Relaxed structures: I4/mmm In(110) on Pnma TiSi(110)

10 cells of In(110) on 3 of TiSi(110), with [3-3-1] along [1-10]; the film is strained by +0.8% and +0.1% in the plane and −0.7% along its normal. The learned potential PET-MAD placed the film on the substrate, for up to three pairs of terminations. DFT then relaxed up to 6 Å on each side of the interface, with the rest of the substrate held and the rest of the film rigid, and the same atoms of each slab alone.

The interface (In50Si48Ti48), relaxed in r2SCAN+rVV10:
146
Lattice="0 7.4433 0 -14.9643 0 0 0 0 35.84" pbc="T T F"
Ti -13.018 5.649 6.518
Ti -8.03 5.649 6.518
Ti -3.042 5.649 6.518
Si -10.524 4.837 6.59
Si -5.536 4.837 6.59
Si -0.548 4.837 6.59
Si -13.182 0.673 6.814
Si -8.194 0.673 6.814
Si -3.206 0.673 6.814
Ti -10.599 7.326 7.468
Ti -5.611 7.326 7.468
Ti -0.623 7.326 7.468
Ti -14.327 2.788 7.895
Ti -9.339 2.788 7.895
Ti -4.351 2.788 7.895
Si -11.782 2.088 8.065
Si -6.794 2.088 8.065
Si -1.806 2.088 8.065
Si -14.282 5.229 8.578
Si -9.294 5.229 8.578
Si -4.306 5.229 8.578
Ti -11.848 4.489 8.952
Ti -6.86 4.489 8.952
Ti -1.872 4.489 8.952
Ti -13.114 7.371 9.396
Ti -8.126 7.371 9.396
Ti -3.138 7.371 9.396
Si -10.722 6.614 9.86
Si -5.734 6.614 9.86
Si -0.746 6.614 9.86
Si -13.161 2.362 10.093
Si -8.173 2.362 10.093
Si -3.185 2.362 10.093
Ti -10.61 1.622 10.498
Ti -5.622 1.622 10.498
Ti -0.634 1.622 10.498
Ti -14.329 4.475 11.004
Ti -9.341 4.475 11.004
Ti -4.353 4.475 11.004
Si -11.75 3.738 11.401
Si -6.762 3.738 11.401
Si -1.774 3.738 11.401
Si -14.242 6.939 11.671
Si -9.254 6.939 11.671
Si -4.266 6.939 11.671
Ti -11.831 6.191 12.088
Ti -6.843 6.191 12.088
Ti -1.855 6.191 12.088
Ti -13.11 1.627 12.558
Ti -8.121 1.627 12.558
Ti -3.133 1.627 12.558
Si -10.687 0.88 12.974
Si -5.704 0.875 12.973
Si -0.715 0.876 12.975
Si -13.184 4.095 13.272
Si -8.204 4.096 13.266
Si -3.218 4.085 13.264
Ti -10.615 3.349 13.684
Ti -5.632 3.342 13.677
Ti -0.637 3.344 13.666
Ti -14.328 6.227 14.135
Ti -9.337 6.233 14.154
Ti -4.355 6.219 14.152
Si -1.791 5.482 14.527
Si -11.756 5.486 14.565
Si -6.78 5.477 14.564
Si -14.227 1.247 14.828
Si -4.252 1.236 14.822
Si -9.243 1.251 14.833
Ti -11.82 0.501 15.26
Ti -6.828 0.481 15.268
Ti -1.839 0.484 15.274
Ti -13.084 3.387 15.741
Ti -8.081 3.368 15.72
Ti -3.1 3.357 15.73
Si -10.653 2.639 16.144
Si -5.668 2.61 16.126
Si -0.677 2.629 16.114
Si -8.18 5.815 16.5
Si -3.161 5.79 16.469
Si -13.168 5.859 16.478
Ti -0.609 5.092 16.705
Ti -10.626 5.11 16.828
Ti -5.628 5.066 16.803
Ti -4.337 0.522 17.25
Ti -14.322 0.572 17.27
Ti -9.301 0.61 17.289
Si -1.744 7.151 17.837
Si -11.717 7.262 17.794
Si -6.761 7.14 17.862
Si -9.261 3.234 18.023
Si -14.309 3.008 18.061
Si -4.348 3.081 18.071
Ti -6.885 2.172 18.269
Ti -1.907 2.205 18.259
Ti -11.781 2.252 18.337
In -12.482 4.852 19.249
In -4.018 5.788 19.319
In -9.544 6.045 19.539
In -6.924 4.707 19.612
In -0.69 4.952 19.576
In -4.933 1.077 20.098
In -9.348 1.558 20.174
In -13.122 0.396 20.27
In -1.05 0.581 20.511
In -2.694 3.2 20.891
In -11.811 2.758 21.515
In -6.937 2.443 21.748
In -4.92 4.776 22.188
In -13.476 5.452 22.152
In -7.274 6.821 22.233
In -9.343 4.311 22.299
In -10.704 7.249 22.339
In -1.704 5.72 22.434
In -14.778 2.558 22.474
In -3.655 0.855 22.755
In -8.881 0.08 24.898
In -1.399 0.08 24.898
In -13.37 1.569 24.898
In -5.888 1.569 24.898
In -10.377 3.057 24.898
In -2.895 3.057 24.898
In -14.867 4.546 24.898
In -7.384 4.546 24.898
In -11.874 6.035 24.898
In -4.391 6.035 24.898
In -11.126 0.819 27.217
In -3.644 0.819 27.217
In -8.134 2.308 27.217
In -0.651 2.308 27.217
In -12.623 3.796 27.217
In -5.141 3.796 27.217
In -9.63 5.285 27.217
In -2.148 5.285 27.217
In -14.119 6.774 27.217
In -6.637 6.774 27.217
In -8.882 0.079 29.537
In -1.4 0.079 29.537
In -13.371 1.567 29.537
In -5.889 1.567 29.537
In -10.378 3.056 29.537
In -2.896 3.056 29.537
In -14.868 4.545 29.537
In -7.386 4.545 29.537
In -11.875 6.033 29.537
In -4.393 6.033 29.537

The strained slab of I4/mmm In(110) alone (In50), relaxed in r2SCAN+rVV10:
50
Lattice="0 7.4433 0 -14.9643 0 0 0 0 22.4" pbc="T T F"
In -8.713 0.07 6.487
In -1.223 0.073 6.482
In -5.722 1.549 6.486
In -13.2 1.571 6.488
In -10.211 3.052 6.496
In -2.73 3.056 6.485
In -14.7 4.545 6.493
In -7.215 4.527 6.489
In -11.7 6.024 6.492
In -4.22 6.023 6.488
In -10.958 0.819 8.846
In -3.478 0.817 8.841
In -7.964 2.301 8.849
In -0.493 2.304 8.846
In -4.972 3.789 8.849
In -13.947 6.78 8.845
In -6.471 6.764 8.846
In -12.464 3.797 8.855
In -9.462 5.285 8.852
In -1.98 5.289 8.853
In -8.727 0.086 11.207
In -1.245 0.086 11.207
In -13.217 1.575 11.207
In -5.735 1.575 11.207
In -10.224 3.063 11.207
In -2.742 3.063 11.207
In -14.713 4.552 11.207
In -7.231 4.552 11.207
In -11.72 6.041 11.207
In -4.238 6.041 11.207
In -10.973 0.825 13.526
In -3.491 0.825 13.526
In -7.98 2.314 13.526
In -0.498 2.314 13.526
In -12.47 3.802 13.526
In -4.987 3.802 13.526
In -9.477 5.291 13.526
In -1.995 5.291 13.526
In -13.966 6.779 13.526
In -6.484 6.779 13.526
In -8.729 0.085 15.846
In -1.247 0.085 15.846
In -13.218 1.573 15.846
In -5.736 1.573 15.846
In -10.225 3.062 15.846
In -2.743 3.062 15.846
In -14.714 4.551 15.846
In -7.232 4.551 15.846
In -11.722 6.039 15.846
In -4.239 6.039 15.846

The interface (In50Si48Ti48), relaxed in r2SCAN+rVV10:
146
Lattice="0 7.4433 0 -14.9643 0 0 0 0 38.4" pbc="T T F"
Si -13.129 0.611 7.517
Si -8.141 0.611 7.517
Si -3.152 0.611 7.517
Ti -10.615 0.014 8.134
Ti -5.627 0.014 8.134
Ti -0.639 0.014 8.134
Ti -14.362 2.746 8.634
Ti -9.374 2.746 8.634
Ti -4.386 2.746 8.634
Si -11.831 2.145 8.717
Si -6.843 2.145 8.717
Si -1.855 2.145 8.717
Si -14.331 5.261 8.988
Si -9.343 5.261 8.988
Si -4.355 5.261 8.988
Ti -11.873 4.509 9.646
Ti -6.884 4.509 9.646
Ti -1.896 4.509 9.646
Ti -13.111 7.362 10.045
Ti -8.123 7.362 10.045
Ti -3.135 7.362 10.045
Si -10.696 6.593 10.464
Si -5.708 6.593 10.464
Si -0.72 6.593 10.464
Si -13.149 2.371 10.768
Si -8.161 2.371 10.768
Si -3.172 2.371 10.768
Ti -10.604 1.622 11.142
Ti -5.616 1.622 11.142
Ti -0.628 1.622 11.142
Ti -14.319 4.509 11.584
Ti -9.331 4.509 11.584
Ti -4.343 4.509 11.584
Si -11.732 3.751 12.05
Si -6.744 3.751 12.05
Si -1.756 3.751 12.05
Si -14.239 6.955 12.316
Si -9.251 6.955 12.316
Si -4.263 6.955 12.316
Ti -11.835 6.202 12.737
Ti -6.847 6.202 12.737
Ti -1.859 6.202 12.737
Ti -13.11 1.627 13.189
Ti -8.121 1.627 13.189
Ti -3.133 1.627 13.189
Si -10.698 0.879 13.606
Si -5.71 0.879 13.606
Si -0.722 0.879 13.606
Si -13.192 4.101 13.885
Si -8.204 4.101 13.885
Si -3.216 4.101 13.885
Ti -10.616 3.353 14.302
Ti -5.627 3.353 14.302
Ti -0.639 3.353 14.302
Ti -14.324 6.235 14.777
Ti -9.338 6.231 14.771
Ti -4.344 6.229 14.782
Si -11.761 5.48 15.195
Si -6.762 5.474 15.197
Si -1.77 5.473 15.212
Si -9.248 1.266 15.44
Si -14.241 1.264 15.459
Si -4.258 1.261 15.452
Ti -11.827 0.499 15.92
Ti -6.837 0.494 15.895
Ti -1.846 0.499 15.922
Ti -13.098 3.388 16.375
Ti -8.111 3.393 16.363
Ti -3.125 3.39 16.379
Si -10.661 2.643 16.748
Si -5.692 2.631 16.749
Si -0.688 2.638 16.785
Si -13.181 5.862 17.07
Si -8.194 5.856 17.056
Si -3.191 5.87 17.075
Ti -10.604 5.106 17.432
Ti -5.61 5.089 17.459
Ti -0.626 5.096 17.51
Ti -9.31 0.55 17.836
Ti -14.298 0.537 17.887
Ti -4.361 0.522 17.869
Si -6.802 7.202 18.428
Si -11.721 7.166 18.477
Si -1.751 7.203 18.491
Si -4.337 2.919 18.693
Si -9.286 2.98 18.719
Si -14.274 2.904 18.76
Ti -11.815 2.253 18.929
Ti -6.872 2.239 18.959
Ti -1.881 2.283 19.003
Ti -13.108 5.038 19.451
Ti -8.109 5.122 19.478
Ti -3.136 5.053 19.453
Si -10.646 4.526 19.905
Si -5.675 4.446 19.969
Si -0.681 4.394 20.036
In -13.238 0.273 20.74
In -3.398 0.314 20.652
In -9.732 0.847 20.702
In -6.3 7.084 21.143
In -3.81 3.131 21.595
In -0.712 1.822 21.685
In -7.495 2.867 21.692
In -12.145 2.998 21.675
In -9.332 5.645 22.079
In -2.165 5.584 22.198
In -14.073 5.271 22.3
In -4.56 6.454 23.767
In -8.375 0.585 23.883
In -5.33 1.992 23.893
In -11.663 6.354 23.896
In -10.19 3.234 23.982
In -13.17 1.662 24.07
In -7.073 4.692 24.085
In -2.08 3.203 24.206
In -0.867 7.327 24.161
In -10.553 0.876 26.403
In -3.07 0.876 26.403
In -7.56 2.365 26.403
In -0.077 2.365 26.403
In -12.049 3.854 26.403
In -4.567 3.854 26.403
In -9.056 5.342 26.403
In -1.574 5.342 26.403
In -13.545 6.831 26.403
In -6.063 6.831 26.403
In -8.309 0.127 28.722
In -0.827 0.127 28.722
In -12.798 1.615 28.722
In -5.316 1.615 28.722
In -9.805 3.104 28.722
In -2.323 3.104 28.722
In -14.295 4.593 28.722
In -6.812 4.593 28.722
In -11.302 6.081 28.722
In -3.82 6.081 28.722
In -10.554 0.875 31.042
In -3.072 0.875 31.042
In -7.561 2.364 31.042
In -0.079 2.364 31.042
In -12.05 3.852 31.042
In -4.568 3.852 31.042
In -9.057 5.341 31.042
In -1.575 5.341 31.042
In -13.547 6.83 31.042
In -6.064 6.83 31.042
